Relaxed structures from a DFT study of NF3 adsorbed on bare C54-TiSi2(001)

They can include metastable forms and reference structures, such as a clean host or a free molecule. Learned potentials proposed many of the starting structures, and made any amorphous part.

A slab (64 Si and 32 Ti atoms), relaxed in vdW-DF2 with the first 48 atoms held:
96
Lattice="12.8861 0 0 -1.8106 12.8293 0 0 0 23.621" pbc="T T F"
Si 5.096 0.261 5.135
Ti 2.303 0.802 5.135
Si 12.396 1.342 5.135
Si 9.702 1.865 5.135
Ti 6.909 2.405 5.135
Si 4.116 2.946 5.135
Si 1.421 3.468 5.135
Ti 11.515 4.009 5.135
Si 8.722 4.55 5.135
Si 6.028 5.072 5.135
Ti 3.235 5.613 5.135
Si 0.442 6.154 5.135
Si 10.634 6.676 5.135
Ti 7.841 7.217 5.135
Si 5.048 7.757 5.135
Si 2.354 8.28 5.135
Ti -0.44 8.82 5.135
Si 9.654 9.361 5.135
Si 6.959 9.883 5.135
Ti 4.166 10.424 5.135
Si 1.373 10.964 5.135
Si -1.321 11.486 5.135
Ti 8.773 12.027 5.135
Si 5.979 12.568 5.135
Ti 0 0 7.319
Si 10.093 0.541 7.319
Si 7.399 1.063 7.319
Ti 4.606 1.604 7.319
Si 1.813 2.144 7.319
Si 12.005 2.666 7.319
Ti 9.212 3.207 7.319
Si 6.419 3.749 7.319
Si 3.725 4.27 7.319
Ti 0.931 4.811 7.319
Si 11.025 5.352 7.319
Si 8.331 5.873 7.319
Ti 5.538 6.415 7.319
Si 2.745 6.956 7.319
Si 0.05 7.478 7.319
Ti 10.144 8.019 7.319
Si 7.35 8.559 7.319
Si 4.656 9.081 7.319
Ti 1.864 9.622 7.319
Si -0.929 10.163 7.319
Si 9.262 10.685 7.319
Ti 6.469 11.226 7.319
Si 3.677 11.766 7.319
Si 0.982 12.288 7.319
Ti 2.744 3.24 9.445
Si 3.555 0.686 9.524
Ti 11.002 1.585 9.506
Si 8.276 2.173 9.473
Si 5.585 2.6 9.466
Si -0.044 3.58 9.491
Ti 7.383 4.833 9.508
Si 1.89 5.834 9.536
Si 9.232 6.993 9.52
Si 6.516 7.48 9.491
Si 11.07 9.06 9.46
Si 5.648 10.156 9.467
Si 2.697 10.773 9.461
Ti 0.052 11.19 9.523
Si 10.308 11.791 9.497
Si 7.269 12.311 9.471
Si 10.24 4.197 9.559
Si 4.609 5.339 9.567
Ti -0.867 6.356 9.609
Ti 3.715 7.992 9.595
Si 1.008 8.582 9.581
Ti 8.322 9.662 9.571
Ti 4.618 12.796 9.557
Si 0.856 1.223 9.728
Si 8.814 12.155 11.348
Si 4.082 10.336 11.359
Si 0.508 4.716 11.496
Ti 8.614 0.834 11.593
Si 5.726 1.414 11.642
Si 11.716 8.089 11.628
Ti 6.12 8.856 11.607
Ti 10.726 10.417 11.644
Ti 2.154 12.186 11.618
Si 10.407 2.987 11.744
Si 8.031 3.346 11.659
Ti 5.561 4.076 11.65
Ti 3.027 4.8 11.676
Ti 9.559 5.538 11.654
Si 6.952 6.41 11.69
Ti 1.312 7.189 11.734
Si 9.041 8.178 11.683
Si 0.81 9.821 11.721
Si -0.651 12.607 11.706
Si 3.364 2.091 11.828
Si 4.496 6.788 12.069
Si 8.204 10.178 12.619
Si 4.75 12.279 12.626
Si 11.914 6.038 12.766
